Relaxed point defects in Ba2Y2O5 (C2/m)

Each is one defect in a periodic cell, named by the atoms that it adds and removes. Nearby atoms may have rearranged, and its site needn't be the most stable one. Unless it was free, the lattice is the bulk crystal's, which may come from another functional.

Fe in place of one Y atom (Ba16FeO40Y15, charge -1, atomic moments summing to 3.9 μB), loosely relaxed in r2SCAN:
72
Lattice="3.9297 -8.5982 -5.8923 -3.9297 -8.5982 5.8923 -12.3456 0 0.0025" pbc="T T T"
Ba -3.951 -8.598 -5.762
O 1.142 -8.6 -4.418
O -4.715 -10.749 -4.272
O -4.716 -6.442 -4.272
O -1.892 -8.599 -3.626
Y -2.49 -10.752 -3.451
O -8.026 -10.593 -3.51
O -8.021 -6.602 -3.51
Y -2.491 -6.445 -3.45
Fe -8.366 -8.612 -2.981
Y 0.223 -8.599 -2.495
Y 0.239 -12.915 -2.427
Y -5.917 -10.757 -2.416
Y -5.921 -6.442 -2.418
Y 0.24 -4.284 -2.429
O -6.605 -12.887 -2.296
O -6.605 -4.308 -2.293
O -0.429 -10.756 -2.243
O -6.417 -8.599 -2.193
O -0.43 -6.441 -2.243
O -9.875 -8.597 -1.709
O -9.877 -12.939 -1.618
O -3.684 -10.784 -1.606
O -3.683 -6.421 -1.605
O -9.878 -4.266 -1.618
Ba -10.641 -10.739 -0.178
Ba -4.466 -8.599 -0.155
Ba -10.642 -6.46 -0.178
Ba -10.691 -15.109 -0.103
Ba -4.442 -12.946 -0.13
Ba -4.445 -4.257 -0.13
Ba -10.691 -2.09 -0.104
O -6.217 -15.028 -0.045
O -6.168 -10.773 -0.009
O -12.291 -8.6 0.011
O -6.169 -6.425 -0.009
O -6.216 -2.17 -0.043
O -12.303 -12.937 0.057
Ba -7.87 -12.902 0.122
Ba -1.67 -10.774 0.147
Ba -7.854 -8.597 0.12
Ba -1.67 -6.421 0.147
O -12.302 -4.259 0.06
Ba -7.871 -4.294 0.122
Ba -1.646 -15.222 0.277
Ba -1.649 -1.979 0.269
O -2.468 -12.92 1.632
O -8.655 -10.743 1.601
O -2.425 -8.594 1.557
O -8.656 -6.448 1.602
O -2.468 -4.271 1.633
O -5.756 -12.913 2.242
O -11.932 -10.776 2.242
O -5.774 -8.599 2.217
O -11.934 -6.424 2.244
O -5.756 -4.286 2.244
Y -12.574 -12.947 2.434
Y -6.399 -10.763 2.447
Y -12.565 -8.6 2.413
Y -6.4 -6.434 2.449
Y -12.575 -4.252 2.433
Y -9.89 -10.764 3.423
Y -3.716 -8.599 3.387
Y -9.89 -6.434 3.423
O -4.355 -10.766 3.575
O -10.538 -8.599 3.583
O -4.356 -6.432 3.577
O -7.626 -10.764 4.27
O -13.769 -8.604 4.258
O -7.626 -6.442 4.272
O -3.986 -8.6 5.574
Ba -8.51 -8.6 5.657

Fe in place of one Y atom (Ba16FeO40Y15, charge +1, atomic moments summing to 3.8 μB), loosely relaxed in r2SCAN:
72
Lattice="3.9297 -8.5982 -5.8923 -3.9297 -8.5982 5.8923 -12.3456 0 0.0025" pbc="T T T"
Ba -3.992 -8.598 -5.729
O -8.269 -8.6 -5.223
O 1.114 -8.597 -4.453
O -4.705 -10.78 -4.277
O -4.706 -6.412 -4.277
O -1.887 -8.6 -3.6
Y -2.476 -10.789 -3.48
Y -2.475 -6.41 -3.481
O -8.086 -10.53 -3.439
Fe -8.307 -8.601 -3.357
O -8.087 -6.675 -3.436
Y 0.173 -8.599 -2.555
Y 0.236 -12.959 -2.429
Y -5.901 -10.767 -2.416
Y -5.9 -6.434 -2.416
Y 0.236 -4.239 -2.428
O -6.623 -12.884 -2.338
O -0.39 -10.786 -2.287
O -6.485 -8.6 -2.332
O -0.39 -6.412 -2.287
O -6.623 -4.316 -2.339
O -9.554 -8.603 -1.99
O -9.881 -12.957 -1.623
O -3.675 -10.8 -1.634
O -3.675 -6.406 -1.634
O -9.881 -4.248 -1.623
Ba -10.614 -10.757 -0.207
Ba -4.44 -8.601 -0.238
Ba -10.614 -6.443 -0.206
Ba -10.674 -15.063 -0.074
Ba -4.453 -12.93 -0.141
O -6.167 -10.741 -0.066
O -12.175 -8.6 -0.078
O -6.166 -6.457 -0.064
Ba -4.452 -4.27 -0.143
Ba -10.673 -2.136 -0.075
O -6.221 -15.008 -0.032
O -6.222 -2.192 -0.035
O -12.286 -12.936 0.085
Ba -7.856 -12.872 0.116
Ba -1.638 -10.781 0.086
Ba -7.835 -8.597 0.052
Ba -1.638 -6.414 0.086
O -12.285 -4.263 0.083
Ba -7.856 -4.326 0.116
Ba -1.706 -15.156 0.331
Ba -1.707 -2.04 0.33
O -2.423 -8.595 1.495
O -2.473 -12.873 1.624
O -8.64 -10.704 1.608
O -8.639 -6.485 1.608
O -2.474 -4.317 1.624
O -11.943 -10.758 2.223
O -5.697 -8.599 2.165
O -11.942 -6.442 2.222
O -5.725 -12.846 2.264
O -5.725 -4.353 2.263
Y -12.581 -12.892 2.443
Y -12.553 -8.599 2.419
Y -12.582 -4.305 2.443
Y -6.417 -10.72 2.465
Y -6.417 -6.478 2.466
Y -3.635 -8.599 3.267
Y -9.892 -10.76 3.422
Y -9.891 -6.439 3.421
O -10.592 -8.599 3.61
O -4.336 -10.659 3.743
O -4.335 -6.538 3.743
O -13.894 -8.602 4.239
O -7.625 -10.745 4.279
O -7.625 -6.461 4.279
Ba -8.547 -8.601 5.645

Fe in place of one Y atom (Ba16FeO40Y15, charge +3, atomic moments summing to 3.8 μB), loosely relaxed in r2SCAN:
72
Lattice="3.9297 -8.5982 -5.8923 -3.9297 -8.5982 5.8923 -12.3456 0 0.0025" pbc="T T T"
Ba -4.01 -8.599 -5.731
O -8.345 -8.599 -5.158
O 1.059 -8.596 -4.398
O -4.688 -10.788 -4.286
O -4.688 -6.406 -4.286
O -1.963 -8.599 -3.583
Y -2.497 -10.813 -3.458
O -7.947 -10.518 -3.505
O -7.948 -6.682 -3.503
Y -2.498 -6.385 -3.459
Fe -8.097 -8.6 -3.392
Y 0.041 -8.599 -2.548
Y 0.211 -12.961 -2.431
Y -5.885 -10.823 -2.428
O -6.561 -8.598 -2.35
Y -5.884 -6.374 -2.429
Y 0.21 -4.237 -2.43
O -6.619 -12.9 -2.332
O -0.442 -10.802 -2.282
O -0.443 -6.395 -2.283
O -6.619 -4.297 -2.331
O -9.321 -8.601 -2.161
O -9.887 -12.93 -1.626
O -3.711 -10.812 -1.624
O -3.711 -6.393 -1.624
O -9.887 -4.277 -1.627
Ba -10.647 -10.773 -0.194
Ba -4.453 -8.6 -0.236
Ba -10.65 -6.426 -0.193
Ba -10.673 -15.026 -0.131
Ba -4.457 -12.932 -0.118
O -6.189 -10.729 -0.098
O -12.14 -8.6 -0.141
O -6.189 -6.471 -0.097
Ba -4.457 -4.27 -0.119
Ba -10.672 -2.175 -0.131
O -6.243 -15.004 -0.02
O -6.243 -2.195 -0.021
O -12.283 -12.92 0.104
Ba -7.868 -12.844 0.119
Ba -1.666 -10.789 0.104
Ba -7.867 -8.598 0.087
Ba -1.666 -6.404 0.104
Ba -7.869 -4.354 0.119
O -12.283 -4.278 0.104
Ba -1.721 -15.161 0.399
Ba -1.722 -2.036 0.398
O -2.431 -8.595 1.48
O -2.483 -12.875 1.636
O -8.626 -10.693 1.614
O -8.627 -6.499 1.613
O -2.483 -4.316 1.636
O -5.732 -8.6 2.148
O -11.955 -10.75 2.226
O -11.956 -6.449 2.226
O -5.748 -12.827 2.26
O -5.749 -4.372 2.26
Y -12.581 -12.872 2.439
Y -12.582 -8.599 2.442
Y -12.581 -4.325 2.438
Y -6.434 -10.715 2.515
Y -6.433 -6.483 2.515
Y -3.664 -8.599 3.243
Y -9.897 -10.744 3.416
Y -9.897 -6.455 3.415
O -10.612 -8.598 3.625
O -4.37 -10.65 3.772
O -4.369 -6.547 3.77
O -13.939 -8.602 4.244
O -7.673 -10.737 4.309
O -7.672 -6.468 4.31
Ba -8.558 -8.601 5.671

Fe in place of one Y atom (Ba16FeO40Y15, charge -3, atomic moments summing to 2.5 μB), loosely relaxed in r2SCAN:
72
Lattice="3.9297 -8.5982 -5.8923 -3.9297 -8.5982 5.8923 -12.3456 0 0.0025" pbc="T T T"
Ba -3.966 -8.62 -5.728
O 1.105 -8.614 -4.425
O -4.692 -10.799 -4.294
O -4.728 -6.439 -4.289
O -7.851 -10.939 -3.671
O -7.914 -6.413 -3.724
O -1.928 -8.622 -3.616
Y -2.496 -10.786 -3.467
Y -2.504 -6.454 -3.461
Fe -8.959 -7.535 -2.733
Y -5.959 -10.77 -2.484
Y 0.186 -8.576 -2.498
Y 0.235 -12.91 -2.429
Y -5.915 -6.482 -2.41
Y 0.207 -4.296 -2.417
O -0.417 -10.751 -2.276
O -0.512 -6.45 -2.261
O -6.591 -4.298 -2.254
O -6.551 -12.982 -2.198
O -6.115 -8.627 -2.116
O -9.862 -12.929 -1.604
O -3.659 -10.862 -1.615
O -9.959 -8.62 -1.647
O -3.684 -6.406 -1.612
O -9.892 -4.111 -1.606
Ba -10.684 -15.096 -0.151
Ba -10.644 -10.737 -0.179
Ba -4.425 -8.647 -0.158
Ba -10.622 -6.434 -0.187
Ba -4.467 -12.95 -0.14
Ba -4.416 -4.264 -0.133
Ba -10.686 -2.105 -0.116
O -6.205 -15.08 0.006
O -0.005 -12.903 -0.034
O -6.155 -10.805 0.025
O -12.337 -8.608 -0.004
Ba -7.794 -8.587 0.038
O -0.015 -4.343 -0.045
O -6.199 -2.193 -0.025
Ba -7.862 -12.911 0.128
Ba -1.667 -10.779 0.115
Ba -1.674 -6.454 0.131
O -6.062 -6.438 0.078
Ba -7.843 -4.381 0.11
Ba -1.696 -15.189 0.234
Ba -1.589 -1.959 0.375
O -2.484 -12.861 1.624
O -8.671 -10.76 1.592
O -2.395 -8.633 1.607
O -8.62 -6.496 1.622
O -2.449 -4.295 1.643
O -5.778 -12.914 2.242
O -11.918 -10.773 2.219
O -5.752 -8.618 2.231
O -11.907 -6.478 2.253
O -5.738 -4.305 2.254
Y -6.408 -10.762 2.439
Y -12.567 -8.616 2.419
Y -6.372 -6.464 2.434
Y -12.558 -4.333 2.434
Y -12.623 -12.908 2.461
Y -9.882 -10.787 3.427
Y -3.722 -8.618 3.4
Y -9.861 -6.481 3.43
O -4.373 -10.774 3.593
O -10.547 -8.634 3.625
O -4.321 -6.441 3.553
O -7.632 -10.765 4.264
O -13.755 -8.592 4.276
O -7.627 -6.477 4.269
O -4.022 -8.568 5.567
Ba -8.516 -8.636 5.662

Fe in place of one Y atom (Ba16FeO40Y15, charge -2, atomic moments summing to 3.1 μB), loosely relaxed in r2SCAN:
72
Lattice="3.9297 -8.5982 -5.8923 -3.9297 -8.5982 5.8923 -12.3456 0 0.0025" pbc="T T T"
Ba -3.943 -8.624 -5.747
O 1.151 -8.493 -4.374
O -4.694 -10.786 -4.289
O -4.708 -6.443 -4.286
O -7.869 -10.916 -3.678
O -7.927 -6.438 -3.697
O -1.913 -8.62 -3.609
Y -2.502 -10.783 -3.452
Y -2.492 -6.451 -3.461
Fe -8.946 -7.661 -2.779
Y -5.979 -10.754 -2.486
Y 0.16 -8.584 -2.477
Y 0.237 -12.912 -2.434
Y -5.893 -6.473 -2.42
Y 0.208 -4.301 -2.41
O -0.418 -10.754 -2.273
O -6.606 -4.31 -2.264
O -6.555 -12.963 -2.219
O -0.49 -6.449 -2.238
O -6.198 -8.603 -2.117
O -9.866 -12.938 -1.614
O -3.661 -10.835 -1.605
O -9.964 -8.66 -1.64
O -3.684 -6.405 -1.615
O -9.881 -4.208 -1.614
Ba -10.653 -10.762 -0.165
Ba -4.451 -8.65 -0.165
Ba -10.649 -6.462 -0.151
Ba -10.673 -15.108 -0.15
Ba -4.474 -12.928 -0.143
Ba -4.42 -4.249 -0.129
Ba -10.684 -2.132 -0.134
O -6.192 -15.073 -0.014
O 0.001 -12.912 -0.025
O -6.171 -10.798 0.015
O -12.335 -8.613 0.003
O -12.334 -4.358 -0.012
O -6.196 -2.185 -0.033
Ba -7.858 -12.909 0.121
Ba -1.675 -10.782 0.12
Ba -7.804 -8.621 0.057
O -6.109 -6.426 0.052
Ba -1.697 -6.439 0.144
Ba -7.854 -4.344 0.109
Ba -1.673 -15.142 0.157
Ba -1.576 -1.906 0.433
O -2.475 -12.898 1.635
O -8.659 -10.756 1.606
O -2.399 -8.624 1.59
O -8.635 -6.497 1.598
O -2.451 -4.274 1.637
O -5.764 -12.917 2.246
O -11.921 -10.781 2.228
O -5.767 -8.621 2.223
O -11.9 -6.485 2.247
O -5.748 -4.298 2.248
Y -12.604 -12.904 2.446
Y -12.564 -8.62 2.417
Y -6.379 -6.457 2.405
Y -12.546 -4.338 2.429
Y -6.401 -10.769 2.47
Y -9.882 -10.781 3.437
Y -3.722 -8.617 3.387
Y -9.859 -6.474 3.439
O -4.33 -6.439 3.531
O -4.351 -10.777 3.593
O -10.531 -8.632 3.616
O -7.622 -10.756 4.286
O -13.76 -8.61 4.269
O -7.625 -6.468 4.252
O -4.013 -8.558 5.561
Ba -8.489 -8.625 5.686

Fe in place of one Y atom (Ba16FeO40Y15, atomic moments summing to 4.8 μB), loosely relaxed in r2SCAN:
72
Lattice="3.9297 -8.5982 -5.8923 -3.9297 -8.5982 5.8923 -12.3456 0 0.0025" pbc="T T T"
Ba -3.936 -8.598 -5.781
O 1.211 -8.597 -4.388
O -4.729 -10.712 -4.253
O -4.728 -6.478 -4.254
O -8.044 -10.503 -3.576
O -1.846 -8.599 -3.627
O -8.044 -6.698 -3.577
Y -2.496 -10.747 -3.452
Y -2.496 -6.451 -3.451
Fe -8.357 -8.6 -3.067
Y 0.215 -8.599 -2.506
Y 0.244 -12.908 -2.441
Y -5.923 -10.749 -2.394
Y -5.922 -6.449 -2.395
Y 0.243 -4.291 -2.441
O -6.628 -12.85 -2.312
O -6.629 -4.348 -2.311
O -0.425 -10.75 -2.242
O -0.426 -6.447 -2.242
O -6.602 -8.598 -2.139
O -9.694 -8.602 -1.75
O -9.874 -12.909 -1.631
O -3.705 -10.756 -1.609
O -3.704 -6.451 -1.608
O -9.875 -4.297 -1.631
Ba -10.644 -10.76 -0.163
Ba -10.645 -6.442 -0.164
Ba -10.667 -15.101 -0.133
Ba -4.453 -12.938 -0.127
Ba -4.483 -8.6 -0.115
Ba -4.454 -4.262 -0.128
Ba -10.667 -2.099 -0.133
O -6.222 -15.03 -0.048
O -6.174 -10.762 0.002
O -12.234 -8.6 -0.016
O -6.174 -6.436 0.002
O -6.222 -2.168 -0.047
O -12.29 -12.936 0.066
Ba -7.869 -12.905 0.129
Ba -1.679 -10.77 0.139
Ba -1.678 -6.426 0.139
O -12.289 -4.262 0.067
Ba -7.87 -4.291 0.129
Ba -1.657 -15.196 0.228
Ba -1.658 -2.001 0.227
Ba -7.875 -8.598 0.252
O -2.467 -12.913 1.619
O -8.662 -10.771 1.619
O -2.425 -8.595 1.557
O -8.662 -6.419 1.618
O -2.467 -4.277 1.619
O -5.758 -12.923 2.25
O -11.949 -10.786 2.248
O -5.78 -8.6 2.249
O -11.948 -6.414 2.249
O -5.757 -4.276 2.25
Y -12.583 -12.943 2.419
Y -12.556 -8.599 2.411
Y -12.582 -4.255 2.419
Y -6.394 -10.777 2.466
Y -6.394 -6.421 2.465
Y -9.9 -10.779 3.434
Y -3.706 -8.599 3.412
Y -9.899 -6.42 3.434
O -4.347 -10.767 3.582
O -10.518 -8.599 3.567
O -4.347 -6.431 3.582
O -13.765 -8.603 4.245
O -7.638 -10.77 4.273
O -7.637 -6.435 4.273
O -3.964 -8.599 5.628
Ba -8.478 -8.6 5.664

Fe in place of one Y atom (Ba16FeO40Y15, charge +2, atomic moments summing to 2.9 μB), loosely relaxed in r2SCAN:
72
Lattice="3.9297 -8.5982 -5.8923 -3.9297 -8.5982 5.8923 -12.3456 0 0.0025" pbc="T T T"
Ba -3.993 -8.598 -5.726
O -8.333 -8.6 -5.153
O 1.077 -8.597 -4.408
O -4.713 -10.775 -4.279
O -4.714 -6.415 -4.279
O -1.943 -8.6 -3.591
Y -2.495 -10.809 -3.49
O -7.962 -10.524 -3.5
O -7.963 -6.674 -3.5
Y -2.496 -6.389 -3.49
Fe -8.11 -8.601 -3.383
Y 0.057 -8.599 -2.56
Y 0.22 -12.956 -2.434
Y -5.882 -10.824 -2.411
O -6.581 -8.599 -2.353
Y -5.883 -6.374 -2.412
Y 0.22 -4.242 -2.434
O -6.621 -12.898 -2.337
O -0.425 -10.797 -2.287
O -0.425 -6.4 -2.287
O -6.621 -4.299 -2.335
O -9.327 -8.6 -2.138
O -9.877 -12.929 -1.624
O -3.681 -10.809 -1.634
O -3.681 -6.398 -1.634
O -9.877 -4.277 -1.624
Ba -10.635 -10.777 -0.176
Ba -4.448 -8.6 -0.244
Ba -10.636 -6.423 -0.175
Ba -10.654 -15.028 -0.125
Ba -4.452 -12.938 -0.133
O -6.185 -10.722 -0.094
O -12.127 -8.6 -0.136
O -6.184 -6.477 -0.094
Ba -4.453 -4.264 -0.134
Ba -10.653 -2.172 -0.125
O -6.225 -15.002 -0.032
O -6.225 -2.196 -0.031
O -12.275 -12.925 0.097
Ba -7.849 -12.855 0.124
Ba -1.658 -10.796 0.089
Ba -7.854 -8.598 0.108
Ba -1.657 -6.4 0.087
O -12.275 -4.274 0.097
Ba -7.849 -4.341 0.125
Ba -1.719 -15.155 0.368
Ba -1.72 -2.042 0.367
O -2.418 -8.596 1.471
O -2.472 -12.881 1.632
O -8.641 -10.7 1.625
O -8.641 -6.491 1.624
O -2.472 -4.312 1.632
O -11.954 -10.753 2.229
O -5.708 -8.6 2.15
O -11.956 -6.446 2.229
O -5.729 -12.833 2.259
O -5.73 -4.368 2.259
Y -12.577 -12.878 2.441
Y -12.569 -8.599 2.436
Y -12.578 -4.32 2.441
Y -6.422 -10.718 2.49
Y -6.422 -6.482 2.491
Y -3.648 -8.6 3.236
Y -9.891 -10.746 3.441
Y -9.89 -6.453 3.44
O -10.612 -8.599 3.619
O -4.342 -10.652 3.76
O -4.341 -6.545 3.759
O -13.926 -8.602 4.24
O -7.62 -10.74 4.302
O -7.62 -6.467 4.302
Ba -8.55 -8.601 5.654

Fe in place of one Y atom (Ba16FeO40Y15, charge +2, atomic moments summing to 2.9 μB), loosely relaxed in HSE06:
72
Lattice="3.9297 -8.5982 -5.8923 -3.9297 -8.5982 5.8923 -12.3456 0 0.0025" pbc="T T T"
Ba -3.983 -8.599 -5.732
O -8.333 -8.6 -5.155
O 1.063 -8.599 -4.419
O -4.717 -10.782 -4.278
O -4.717 -6.413 -4.278
O -1.949 -8.599 -3.594
Y -2.5 -10.806 -3.484
O -7.96 -10.519 -3.494
O -7.96 -6.679 -3.495
Y -2.5 -6.392 -3.484
Fe -8.1 -8.601 -3.385
Y 0.047 -8.599 -2.574
Y 0.221 -12.953 -2.438
Y -5.881 -10.828 -2.412
O -6.578 -8.599 -2.352
Y -5.882 -6.371 -2.413
Y 0.221 -4.245 -2.438
O -6.623 -12.898 -2.34
O -0.428 -10.797 -2.289
O -0.427 -6.402 -2.289
O -6.622 -4.3 -2.339
O -9.31 -8.6 -2.133
O -9.877 -12.931 -1.621
O -3.683 -10.81 -1.633
O -3.683 -6.392 -1.633
O -9.877 -4.27 -1.621
Ba -10.647 -10.793 -0.163
Ba -4.449 -8.599 -0.236
Ba -10.647 -6.406 -0.163
Ba -10.665 -15.03 -0.116
Ba -4.458 -12.938 -0.125
O -6.178 -10.724 -0.093
O -12.109 -8.6 -0.147
O -6.178 -6.475 -0.092
Ba -4.459 -4.261 -0.126
Ba -10.665 -2.169 -0.117
O -6.223 -15.002 -0.03
O -6.223 -2.196 -0.029
O -12.283 -12.931 0.099
Ba -7.838 -12.855 0.116
Ba -1.651 -10.794 0.082
Ba -7.832 -8.599 0.117
Ba -1.651 -6.404 0.082
O -12.283 -4.267 0.099
Ba -7.839 -4.343 0.117
Ba -1.714 -15.162 0.361
Ba -1.715 -2.036 0.36
O -2.417 -8.599 1.47
O -2.476 -12.881 1.631
O -8.642 -10.704 1.626
O -8.642 -6.492 1.626
O -2.476 -4.315 1.631
O -11.958 -10.751 2.231
O -5.708 -8.6 2.156
O -11.959 -6.448 2.231
O -5.731 -12.834 2.262
O -5.732 -4.365 2.262
Y -12.583 -12.87 2.447
Y -12.566 -8.599 2.436
Y -12.584 -4.329 2.446
Y -6.42 -10.72 2.495
Y -6.42 -6.479 2.496
Y -3.645 -8.6 3.227
Y -9.893 -10.747 3.437
Y -9.893 -6.452 3.437
O -10.608 -8.599 3.614
O -4.333 -10.652 3.751
O -4.332 -6.547 3.75
O -13.925 -8.6 4.235
O -7.622 -10.738 4.298
O -7.622 -6.464 4.298
Ba -8.559 -8.6 5.652

Fe in place of one Y atom (Ba16FeO40Y15, charge +1, atomic moments summing to 3.8 μB), relaxed in HSE06:
72
Lattice="3.9297 -8.5982 -5.8923 -3.9297 -8.5982 5.8923 -12.3456 0 0.0025" pbc="T T T"
Ba -3.979 -8.599 -5.743
O -8.265 -8.6 -5.216
O 1.108 -8.599 -4.467
O -4.708 -10.778 -4.276
O -4.709 -6.418 -4.277
O -1.892 -8.6 -3.604
Y -2.477 -10.786 -3.475
Y -2.477 -6.414 -3.475
O -8.081 -10.531 -3.439
Fe -8.3 -8.6 -3.35
O -8.081 -6.671 -3.438
Y 0.173 -8.599 -2.571
Y 0.235 -12.957 -2.433
Y -5.897 -10.764 -2.414
Y -5.897 -6.435 -2.414
Y 0.234 -4.24 -2.432
O -6.624 -12.882 -2.34
O -0.388 -10.786 -2.285
O -6.486 -8.599 -2.329
O -0.389 -6.413 -2.286
O -6.624 -4.317 -2.341
O -9.547 -8.601 -1.985
O -9.881 -12.954 -1.621
O -3.672 -10.794 -1.631
O -3.672 -6.407 -1.632
O -9.882 -4.247 -1.621
Ba -10.622 -10.759 -0.196
Ba -4.451 -8.6 -0.227
Ba -10.623 -6.44 -0.196
Ba -10.682 -15.06 -0.071
Ba -4.459 -12.924 -0.135
O -6.164 -10.744 -0.061
O -12.169 -8.6 -0.082
O -6.164 -6.455 -0.061
Ba -4.459 -4.275 -0.136
Ba -10.681 -2.139 -0.07
O -6.218 -15.006 -0.031
O -6.219 -2.193 -0.034
O -12.29 -12.939 0.088
Ba -7.846 -12.875 0.113
Ba -1.631 -10.78 0.083
Ba -7.819 -8.599 0.056
Ba -1.631 -6.418 0.082
O -12.291 -4.26 0.086
Ba -7.846 -4.324 0.113
Ba -1.703 -15.158 0.324
Ba -1.703 -2.039 0.323
O -2.424 -8.598 1.487
O -2.477 -12.874 1.626
O -8.641 -10.712 1.608
O -8.641 -6.483 1.608
O -2.476 -4.322 1.625
O -11.945 -10.755 2.227
O -5.705 -8.6 2.17
O -11.945 -6.444 2.226
O -5.727 -12.848 2.267
O -5.727 -4.351 2.266
Y -12.586 -12.884 2.449
Y -12.553 -8.599 2.418
Y -12.586 -4.314 2.448
Y -6.417 -10.723 2.47
Y -6.417 -6.476 2.469
Y -3.636 -8.599 3.244
Y -9.893 -10.759 3.417
Y -9.893 -6.438 3.416
O -10.589 -8.598 3.602
O -4.328 -10.656 3.737
O -4.328 -6.541 3.737
O -13.901 -8.6 4.23
O -7.627 -10.746 4.277
O -7.627 -6.455 4.276
Ba -8.555 -8.599 5.647

Fe in place of one Y atom (Ba16FeO40Y15, atomic moments summing to 4.8 μB), relaxed in HSE06:
72
Lattice="3.9297 -8.5982 -5.8923 -3.9297 -8.5982 5.8923 -12.3456 0 0.0025" pbc="T T T"
Ba -3.93 -8.599 -5.79
O 1.204 -8.599 -4.396
O -4.73 -10.714 -4.252
O -4.729 -6.481 -4.252
O -8.042 -10.501 -3.576
O -1.857 -8.599 -3.629
O -8.042 -6.698 -3.577
Y -2.496 -10.745 -3.445
Y -2.497 -6.454 -3.445
Fe -8.361 -8.599 -3.058
Y 0.206 -8.599 -2.519
Y 0.244 -12.908 -2.441
Y -5.921 -10.746 -2.397
Y -5.921 -6.452 -2.397
Y 0.244 -4.29 -2.442
O -6.625 -12.849 -2.313
O -6.625 -4.349 -2.313
O -0.423 -10.753 -2.243
O -0.423 -6.445 -2.243
O -6.605 -8.599 -2.141
O -9.694 -8.6 -1.741
O -9.872 -12.904 -1.631
O -3.702 -10.753 -1.606
O -3.702 -6.449 -1.605
O -9.872 -4.298 -1.631
Ba -10.656 -10.763 -0.155
Ba -10.656 -6.436 -0.155
Ba -10.676 -15.104 -0.129
Ba -4.457 -12.939 -0.12
Ba -4.488 -8.6 -0.105
Ba -4.457 -4.261 -0.12
Ba -10.677 -2.095 -0.129
O -6.222 -15.028 -0.048
O -6.169 -10.765 0.004
O -12.232 -8.599 -0.019
O -6.169 -6.432 0.005
O -6.222 -2.171 -0.047
O -12.294 -12.943 0.066
Ba -7.863 -12.905 0.125
Ba -1.666 -10.77 0.135
Ba -1.666 -6.427 0.136
O -12.293 -4.256 0.067
Ba -7.864 -4.293 0.125
Ba -1.647 -15.206 0.225
Ba -7.862 -8.599 0.248
Ba -1.647 -1.991 0.225
O -2.469 -12.919 1.62
O -8.664 -10.774 1.616
O -2.427 -8.598 1.551
O -8.664 -6.421 1.616
O -2.469 -4.277 1.621
O -5.759 -12.925 2.253
O -11.948 -10.785 2.252
O -5.787 -8.6 2.252
O -11.948 -6.414 2.252
O -5.759 -4.274 2.253
Y -12.584 -12.942 2.424
Y -12.558 -8.599 2.412
Y -12.583 -4.256 2.424
Y -6.394 -10.78 2.468
Y -6.394 -6.418 2.468
Y -9.897 -10.776 3.43
Y -3.708 -8.599 3.4
Y -9.897 -6.422 3.43
O -4.346 -10.768 3.575
O -10.518 -8.599 3.565
O -4.346 -6.43 3.575
O -13.764 -8.601 4.242
O -7.635 -10.768 4.274
O -7.635 -6.433 4.273
O -3.962 -8.599 5.612
Ba -8.492 -8.599 5.672

Fe in place of one Y atom (Ba16FeO40Y15, charge -1, atomic moments summing to 3.9 μB), loosely relaxed in HSE06:
72
Lattice="3.9297 -8.5982 -5.8923 -3.9297 -8.5982 5.8923 -12.3456 0 0.0025" pbc="T T T"
Ba -3.938 -8.599 -5.769
O 1.145 -8.601 -4.427
O -4.715 -10.748 -4.271
O -4.715 -6.447 -4.271
O -1.893 -8.599 -3.625
O -8.014 -10.611 -3.532
O -8.01 -6.582 -3.534
Y -2.486 -10.75 -3.443
Y -2.487 -6.449 -3.442
Fe -8.382 -8.609 -3.006
Y 0.236 -8.599 -2.5
Y 0.239 -12.914 -2.433
Y -5.919 -10.75 -2.417
Y -5.923 -6.446 -2.42
Y 0.24 -4.283 -2.434
O -6.605 -12.888 -2.296
O -6.605 -4.307 -2.294
O -0.423 -10.756 -2.242
O -6.414 -8.598 -2.174
O -0.422 -6.442 -2.242
O -9.879 -8.597 -1.668
O -9.873 -12.925 -1.619
O -3.682 -10.78 -1.604
O -3.681 -6.421 -1.604
O -9.874 -4.276 -1.62
Ba -10.654 -10.738 -0.16
Ba -10.654 -6.459 -0.16
Ba -10.697 -15.102 -0.111
Ba -4.453 -12.946 -0.129
Ba -4.478 -8.598 -0.142
Ba -4.455 -4.255 -0.129
Ba -10.697 -2.097 -0.111
O -6.213 -15.031 -0.043
O -6.166 -10.774 -0.003
O -12.299 -8.599 0.02
O -6.167 -6.424 -0.003
O -6.213 -2.166 -0.041
O -12.31 -12.936 0.051
Ba -7.857 -12.903 0.119
Ba -1.663 -10.771 0.142
Ba -7.839 -8.599 0.123
Ba -1.662 -6.427 0.142
O -12.31 -4.26 0.053
Ba -7.859 -4.294 0.12
Ba -1.644 -15.226 0.259
Ba -1.647 -1.976 0.254
O -2.471 -12.924 1.63
O -8.657 -10.746 1.602
O -2.433 -8.597 1.564
O -8.658 -6.45 1.603
O -2.471 -4.273 1.63
O -5.757 -12.917 2.243
O -11.937 -10.774 2.249
O -5.783 -8.6 2.226
O -5.757 -4.282 2.245
O -11.938 -6.425 2.25
Y -12.574 -12.946 2.434
Y -12.567 -8.6 2.42
Y -12.575 -4.254 2.434
Y -6.397 -10.768 2.451
Y -6.398 -6.432 2.453
Y -9.892 -10.764 3.42
Y -3.721 -8.599 3.389
Y -9.893 -6.433 3.42
O -4.352 -10.767 3.567
O -10.535 -8.598 3.583
O -4.352 -6.431 3.568
O -7.629 -10.758 4.266
O -13.766 -8.602 4.261
O -7.629 -6.443 4.267
O -3.983 -8.6 5.571
Ba -8.517 -8.599 5.669
